Relaxed crystal structures

BaMnGe (P4/nmm), relaxed in r2SCAN+rVV10:
{"group": "P4/nmm", "origin": 2, "cell": {"a": 4.477, "c": 7.847}, "sites": [["Ba", "2c", 0.25, 0.25, 0.3307], ["Mn", "2a", 0.75, 0.25, 0], ["Ge", "2c", 0.25, 0.25, 0.8143]]}

LiMnAs (P4/nmm), relaxed in r2SCAN+rVV10:
{"group": "P4/nmm", "origin": 2, "cell": {"a": 3.99, "c": 6.444}, "sites": [["Li", "2c", 0.25, 0.25, 0.3524], ["Mn", "2a", 0.75, 0.25, 0], ["As", "2c", 0.25, 0.25, 0.7591]]}

CsMnBi (P4/nmm), relaxed in r2SCAN+rVV10:
{"group": "P4/nmm", "origin": 2, "cell": {"a": 4.84, "c": 9}, "sites": [["Cs", "2c", 0.25, 0.25, 0.3549], ["Mn", "2a", 0.75, 0.25, 0], ["Bi", "2c", 0.25, 0.25, 0.825]]}
